Relaxed structures from a DFT study of BF3 adsorbed on hydroxylated monoclinic ZrO2(-111), with 4.5 bridging OH per nm²

They can include metastable forms and reference structures, such as a clean host or a free molecule. Learned potentials proposed many of the starting structures, and made any amorphous part.

A slab (BF3H12O78Zr36), relaxed in r2SCAN+rVV10 with the first 45 atoms held:
130
Lattice="11.9703 0 0 -4.9808 11.1149 0 0 0 27" pbc="T T F"
H 0.136 2.003 5.001
H 6.455 5.707 5.001
H 0.808 9.414 5
H 7.439 2.711 5.131
H 1.79 6.416 5.131
H -3.862 10.115 5.135
O -0.314 2.757 5.399
O 6.005 6.461 5.4
O 0.357 10.167 5.4
O 7.946 3.331 5.665
O 2.297 7.037 5.664
O -3.355 10.739 5.665
O 10.665 0.424 6.316
O 5.014 4.129 6.315
O -0.636 7.834 6.316
O 4.149 0.677 6.63
O 8.146 0.699 6.563
Zr 9.684 2.355 6.648
O -1.501 4.382 6.631
O 2.496 4.404 6.561
Zr 4.033 6.059 6.648
O -3.155 8.109 6.562
O 4.819 8.087 6.63
Zr -1.617 9.764 6.647
Zr 3.741 2.632 7.046
Zr -1.91 6.337 7.046
Zr 4.411 10.042 7.046
Zr 6.226 0.108 7.101
Zr 0.575 3.813 7.1
Zr 6.894 7.518 7.101
O 1.75 2.014 7.175
O 8.07 5.719 7.178
O 2.42 9.424 7.178
Zr 0.501 0.4 7.405
Zr 6.821 4.106 7.405
Zr 1.17 7.811 7.405
O 5.89 2.14 7.743
O 0.24 5.845 7.743
O 6.559 9.55 7.743
O -0.659 2.231 8.026
O 5.661 5.936 8.027
O 0.011 9.641 8.027
O 8.57 3.07 8.241
O 2.919 6.775 8.241
O -2.731 10.48 8.24
O 3.805 3.047 8.964
O -1.854 6.732 8.993
O 4.472 10.433 8.994
O 6.69 0.194 9.313
O 1.025 3.905 9.296
O 7.356 7.6 9.332
O 0.236 0.307 9.539
O 6.566 4.022 9.55
O 0.922 7.744 9.546
Zr 5.563 2.029 9.835
Zr -0.097 5.748 9.839
Zr 6.225 9.436 9.858
O 4.238 0.457 9.966
O -1.407 4.177 10.002
O 4.917 7.87 10.006
Zr -0.282 2.333 10.12
Zr 6.054 6.033 10.21
Zr 0.384 9.762 10.166
Zr -2.678 10.959 10.249
Zr 8.612 3.578 10.291
Zr 2.975 7.277 10.258
O -1.556 9.135 10.443
O 9.762 1.738 10.451
Zr 2.761 3.873 10.543
O 4.101 5.432 10.456
Zr 8.443 0.171 10.599
Zr -2.892 7.551 10.613
O 1.763 1.875 10.853
O 8.119 5.584 10.921
O 2.453 9.32 10.909
O 7.304 1.976 11.087
O 1.649 5.718 11.089
O -3.997 9.404 11.123
O 4.423 2.79 11.382
O -1.099 6.594 11.453
O 5.215 10.288 11.468
O -0.174 2.902 12.144
O 6.134 6.628 12.206
O 0.458 10.316 12.189
O 9.045 3.645 12.426
O 3.348 7.382 12.379
O -2.318 11.088 12.386
O 8.201 0.165 12.742
O 2.452 3.788 12.663
O 6.473 3.918 12.746
O -3.195 7.461 12.734
Zr 1.562 1.787 12.996
Zr 2.185 9.247 13.032
Zr 7.826 5.436 13.149
O 0.236 0.235 13.24
Zr 7.627 2.179 13.31
Zr 4.558 3.311 13.284
Zr 2.171 5.84 13.296
O 0.956 7.65 13.265
Zr -3.54 9.51 13.321
Zr -1.045 7.034 13.377
Zr 5.287 10.662 13.432
Zr -1.159 3.712 13.654
O 5.76 1.581 13.773
O 4.202 5.25 13.786
O 0.248 5.265 13.819
Zr 4.985 7.288 13.765
O -1.453 8.985 13.782
O 6.483 8.955 13.803
Zr -0.693 10.998 13.781
O 3.3 1.795 14.105
O 9.78 1.786 14.128
O -2.234 5.479 14.11
O 3.985 9.18 14.076
O 0.436 2.626 14.7
O 1.076 10.09 14.744
O 7.745 3.768 14.79
O 6.66 6.324 14.768
O 3.018 6.865 15.022
O -2.685 10.581 15.008
H 1.619 10.708 15.253
H 1.818 0.187 15.434
H 0.948 3.114 15.353
H 6.541 5.624 15.42
H 2.568 7.612 15.433
F 8.06 1.122 15.501
B 9.486 1.4 15.478
H 8.317 3.744 15.565
F 10.15 0.156 15.718
F 9.796 2.354 16.415

A slab (BF3H12O78Zr36), relaxed in r2SCAN+rVV10 with the first 45 atoms held:
130
Lattice="11.9703 0 0 -4.9808 11.1149 0 0 0 27" pbc="T T F"
H 0.136 2.003 5.001
H 6.455 5.707 5.001
H 0.808 9.414 5
H 7.439 2.711 5.131
H 1.79 6.416 5.131
H -3.862 10.115 5.135
O -0.314 2.757 5.399
O 6.005 6.461 5.4
O 0.357 10.167 5.4
O 7.946 3.331 5.665
O 2.297 7.037 5.664
O -3.355 10.739 5.665
O 10.665 0.424 6.316
O 5.014 4.129 6.315
O -0.636 7.834 6.316
O 4.149 0.677 6.63
O 8.146 0.699 6.563
Zr 9.684 2.355 6.648
O -1.501 4.382 6.631
O 2.496 4.404 6.561
Zr 4.033 6.059 6.648
O -3.155 8.109 6.562
O 4.819 8.087 6.63
Zr -1.617 9.764 6.647
Zr 3.741 2.632 7.046
Zr -1.91 6.337 7.046
Zr 4.411 10.042 7.046
Zr 6.226 0.108 7.101
Zr 0.575 3.813 7.1
Zr 6.894 7.518 7.101
O 1.75 2.014 7.175
O 8.07 5.719 7.178
O 2.42 9.424 7.178
Zr 0.501 0.4 7.405
Zr 6.821 4.106 7.405
Zr 1.17 7.811 7.405
O 5.89 2.14 7.743
O 0.24 5.845 7.743
O 6.559 9.55 7.743
O -0.659 2.231 8.026
O 5.661 5.936 8.027
O 0.011 9.641 8.027
O 8.57 3.07 8.241
O 2.919 6.775 8.241
O -2.731 10.48 8.24
O 3.804 3.044 8.966
O -1.854 6.732 8.991
O 4.472 10.431 8.996
O 6.69 0.194 9.315
O 1.026 3.903 9.296
O 7.356 7.601 9.331
O 0.237 0.307 9.539
O 6.565 4.021 9.549
O 0.922 7.744 9.547
Zr 5.561 2.029 9.835
Zr -0.095 5.747 9.838
Zr 6.227 9.435 9.856
O 4.238 0.457 9.97
O -1.407 4.178 10.002
O 4.918 7.871 10.011
Zr -0.28 2.333 10.121
Zr 6.053 6.032 10.211
Zr 0.384 9.761 10.165
Zr 8.613 3.579 10.288
Zr 2.975 7.274 10.259
Zr -2.679 10.96 10.251
O -1.558 9.137 10.441
O 9.762 1.739 10.451
Zr 2.761 3.871 10.548
O 4.101 5.43 10.454
Zr 8.443 0.171 10.599
Zr -2.893 7.552 10.611
O 1.762 1.874 10.86
O 8.118 5.583 10.919
O 2.456 9.317 10.91
O 7.305 1.975 11.088
O 1.651 5.716 11.088
O -4 9.405 11.129
O 4.426 2.791 11.385
O -1.103 6.601 11.444
O 5.226 10.297 11.468
O -0.168 2.905 12.14
O 6.131 6.62 12.207
O 0.461 10.311 12.187
O 9.045 3.646 12.425
O 3.344 7.377 12.382
O -2.334 11.088 12.392
O 8.199 0.161 12.742
O 2.453 3.783 12.667
O 6.473 3.914 12.747
O -3.201 7.457 12.731
Zr 1.559 1.794 13.008
Zr 2.184 9.241 13.032
Zr 7.822 5.436 13.15
O 0.246 0.231 13.308
Zr 7.625 2.177 13.303
Zr 4.557 3.307 13.292
Zr 2.168 5.834 13.307
O 0.957 7.648 13.283
Zr -3.533 9.506 13.324
Zr -1.048 7.027 13.367
Zr 5.288 10.651 13.43
Zr -1.166 3.717 13.645
O 0.231 5.262 13.749
O 5.768 1.578 13.782
O 4.205 5.245 13.785
Zr 4.983 7.282 13.767
O 6.483 8.944 13.797
O -1.451 8.981 13.756
Zr -0.688 10.993 13.781
O 3.308 1.778 14.098
O 9.762 1.775 14.131
O -2.242 5.484 14.117
O 3.985 9.179 14.08
O 0.43 2.679 14.701
O 1.077 10.088 14.745
O 7.747 3.76 14.791
O 6.658 6.319 14.771
O 3.026 6.862 15.024
O -2.633 10.556 15.027
H 1.617 10.703 15.259
H 0.214 2.115 15.45
H 6.536 5.617 15.42
H 2.576 7.608 15.437
H 1.912 0.174 15.473
B 9.488 1.391 15.483
F 8.082 1.112 15.558
H 8.322 3.748 15.563
F 10.185 0.156 15.719
F 9.856 2.348 16.407

A slab (BF3H12O78Zr36), relaxed in r2SCAN+rVV10 with the first 45 atoms held:
130
Lattice="11.9703 0 0 -4.9808 11.1149 0 0 0 27" pbc="T T F"
H 0.136 2.003 5.001
H 6.455 5.707 5.001
H 0.808 9.414 5
H 7.439 2.711 5.131
H 1.79 6.416 5.131
H -3.862 10.115 5.135
O -0.314 2.757 5.399
O 6.005 6.461 5.4
O 0.357 10.167 5.4
O 7.946 3.331 5.665
O 2.297 7.037 5.664
O -3.355 10.739 5.665
O 10.665 0.424 6.316
O 5.014 4.129 6.315
O -0.636 7.834 6.316
O 4.149 0.677 6.63
O 8.146 0.699 6.563
Zr 9.684 2.355 6.648
O -1.501 4.382 6.631
O 2.496 4.404 6.561
Zr 4.033 6.059 6.648
O -3.155 8.109 6.562
O 4.819 8.087 6.63
Zr -1.617 9.764 6.647
Zr 3.741 2.632 7.046
Zr -1.91 6.337 7.046
Zr 4.411 10.042 7.046
Zr 6.226 0.108 7.101
Zr 0.575 3.813 7.1
Zr 6.894 7.518 7.101
O 1.75 2.014 7.175
O 8.07 5.719 7.178
O 2.42 9.424 7.178
Zr 0.501 0.4 7.405
Zr 6.821 4.106 7.405
Zr 1.17 7.811 7.405
O 5.89 2.14 7.743
O 0.24 5.845 7.743
O 6.559 9.55 7.743
O -0.659 2.231 8.026
O 5.661 5.936 8.027
O 0.011 9.641 8.027
O 8.57 3.07 8.241
O 2.919 6.775 8.241
O -2.731 10.48 8.24
O 3.801 3.026 8.984
O -1.856 6.719 8.986
O 4.474 10.436 8.981
O 6.676 0.202 9.316
O 1.042 3.899 9.316
O 7.354 7.594 9.316
O 0.242 0.315 9.547
O 6.566 4.028 9.544
O 0.913 7.734 9.546
Zr 5.551 2.042 9.849
Zr -0.082 5.742 9.838
Zr 6.231 9.435 9.846
O 4.239 0.46 10.008
O -1.4 4.172 9.986
O 4.915 7.877 9.999
Zr -0.278 2.341 10.156
Zr 6.046 6.043 10.196
Zr 0.375 9.762 10.187
Zr 8.623 3.584 10.25
Zr 2.97 7.277 10.257
Zr -2.682 10.953 10.268
O 9.752 1.738 10.442
O 4.099 5.44 10.443
O -1.558 9.126 10.437
Zr 8.427 0.164 10.553
Zr 2.785 3.866 10.584
Zr -2.89 7.548 10.594
O 1.784 1.869 10.883
O 8.103 5.577 10.915
O 2.433 9.314 10.878
O 7.318 1.999 11.091
O 1.663 5.71 11.1
O -4.014 9.386 11.105
O 4.521 2.862 11.436
O -1.109 6.582 11.426
O 5.194 10.291 11.436
O -0.198 2.886 12.178
O 6.131 6.603 12.206
O 0.437 10.301 12.245
O 9.047 3.668 12.386
O 3.371 7.415 12.38
O -2.334 11.01 12.397
O 8.121 0.098 12.674
O 2.456 3.778 12.694
O -3.199 7.46 12.699
Zr 1.559 1.762 13.002
O 6.543 3.868 13.003
Zr 2.209 9.221 13.023
Zr 7.852 5.455 13.114
O 0.241 0.205 13.209
Zr 7.863 2.126 13.234
O 0.947 7.608 13.164
Zr 2.126 5.83 13.303
Zr -3.583 9.483 13.32
Zr 4.579 3.363 13.384
Zr -1.03 6.995 13.354
Zr 5.255 10.717 13.371
Zr -1.264 3.6 13.75
O 4.18 5.281 13.766
Zr 4.983 7.311 13.763
O 6.469 8.935 13.82
O 9.831 1.582 13.883
O 0.242 5.227 13.877
O -1.496 8.925 13.865
Zr -0.74 10.857 13.881
O 3.386 1.731 13.96
O -2.229 5.492 14.045
O 5.98 1.538 14.106
O 3.986 9.232 14.121
O 0.44 2.578 14.745
O 1.081 9.883 14.737
O 8.432 3.498 14.821
O 6.669 6.263 14.755
O 2.991 6.896 15.004
O -2.751 10.573 15.012
H 0.964 3.187 15.277
H 1.785 0.195 15.444
H 6.497 5.602 15.435
H 2.538 7.633 15.426
B 5.747 1.736 15.507
H 1.496 10.299 15.498
F 5.17 3.056 15.66
H 8.238 3.212 15.72
F 4.784 0.765 15.949
F 6.876 1.621 16.295

A slab (BF3H12O78Zr36), relaxed in r2SCAN+rVV10 with the first 45 atoms held:
130
Lattice="11.9703 0 0 -4.9808 11.1149 0 0 0 27" pbc="T T F"
H 0.136 2.003 5.001
H 6.455 5.707 5.001
H 0.808 9.414 5
H 7.439 2.711 5.131
H 1.79 6.416 5.131
H -3.862 10.115 5.135
O -0.314 2.757 5.399
O 6.005 6.461 5.4
O 0.357 10.167 5.4
O 7.946 3.331 5.665
O 2.297 7.037 5.664
O -3.355 10.739 5.665
O 10.665 0.424 6.316
O 5.014 4.129 6.315
O -0.636 7.834 6.316
O 4.149 0.677 6.63
O 8.146 0.699 6.563
Zr 9.684 2.355 6.648
O -1.501 4.382 6.631
O 2.496 4.404 6.561
Zr 4.033 6.059 6.648
O -3.155 8.109 6.562
O 4.819 8.087 6.63
Zr -1.617 9.764 6.647
Zr 3.741 2.632 7.046
Zr -1.91 6.337 7.046
Zr 4.411 10.042 7.046
Zr 6.226 0.108 7.101
Zr 0.575 3.813 7.1
Zr 6.894 7.518 7.101
O 1.75 2.014 7.175
O 8.07 5.719 7.178
O 2.42 9.424 7.178
Zr 0.501 0.4 7.405
Zr 6.821 4.106 7.405
Zr 1.17 7.811 7.405
O 5.89 2.14 7.743
O 0.24 5.845 7.743
O 6.559 9.55 7.743
O -0.659 2.231 8.026
O 5.661 5.936 8.027
O 0.011 9.641 8.027
O 8.57 3.07 8.241
O 2.919 6.775 8.241
O -2.731 10.48 8.24
O 3.796 3.008 8.986
O -1.86 6.702 8.992
O 4.472 10.425 8.987
O 6.685 0.196 9.315
O 1.028 3.902 9.316
O 7.355 7.599 9.323
O 0.239 0.312 9.545
O 6.569 4.022 9.543
O 0.907 7.72 9.544
Zr 5.554 2.031 9.838
Zr -0.09 5.738 9.847
Zr 6.231 9.44 9.856
O 4.251 0.464 10.031
O -1.405 4.167 10.043
O 4.917 7.878 10.02
Zr -0.273 2.332 10.162
Zr 6.038 6.043 10.174
Zr 0.386 9.743 10.172
Zr 8.624 3.558 10.271
Zr 2.968 7.262 10.26
Zr -2.682 10.958 10.26
O 9.741 1.733 10.434
O 4.088 5.438 10.405
O -1.565 9.127 10.403
Zr 8.429 0.149 10.569
Zr 2.776 3.87 10.583
Zr -2.878 7.563 10.595
O 1.796 1.869 10.863
O 8.093 5.566 10.908
O 2.449 9.281 10.876
O 7.298 1.999 11.106
O 1.652 5.7 11.113
O -4 9.4 11.112
O 4.571 2.937 11.427
O -1.109 6.593 11.448
O 5.206 10.309 11.449
O -0.192 2.817 12.18
O 6.088 6.52 12.2
O 0.425 10.177 12.193
O 3.339 7.364 12.396
O -2.313 11.061 12.393
O 8.934 3.661 12.482
O 8.08 0.036 12.664
O 2.453 3.744 12.674
O -3.22 7.451 12.695
Zr 1.55 1.76 13.017
Zr 2.179 9.179 13.028
Zr 7.824 5.494 13.061
O 0.245 0.177 13.241
Zr 7.714 2.027 13.27
Zr 2.138 5.787 13.332
O 0.939 7.571 13.293
Zr -3.568 9.486 13.34
Zr 4.586 3.245 13.379
Zr -1.061 6.971 13.39
Zr 5.241 10.715 13.395
O 6.612 3.853 13.481
O 5.758 1.428 13.662
O 9.752 1.601 13.792
Zr -1.252 3.579 13.758
O 0.197 5.191 13.835
O 4.183 5.215 13.8
Zr 4.967 7.283 13.789
O -1.477 8.915 13.795
O 6.468 8.908 13.796
Zr -0.693 10.942 13.781
O 3.313 1.768 14.137
O -2.329 5.456 14.123
O 3.976 9.205 14.11
O 0.44 2.534 14.7
O 6.672 6.318 14.774
O 1.061 9.995 14.755
O 3.036 6.862 15.03
O -2.675 10.549 15.016
H 6.428 5.585 15.349
H 1.578 10.572 15.329
H 1.85 0.166 15.446
H 2.592 7.608 15.448
F 7.779 2.1 15.488
H 0.842 2.915 15.484
O 9.784 3.378 15.805
H 9.511 4.249 16.117
B 8.943 2.331 16.425
F 9.6 1.145 16.541
F 8.392 2.805 17.578
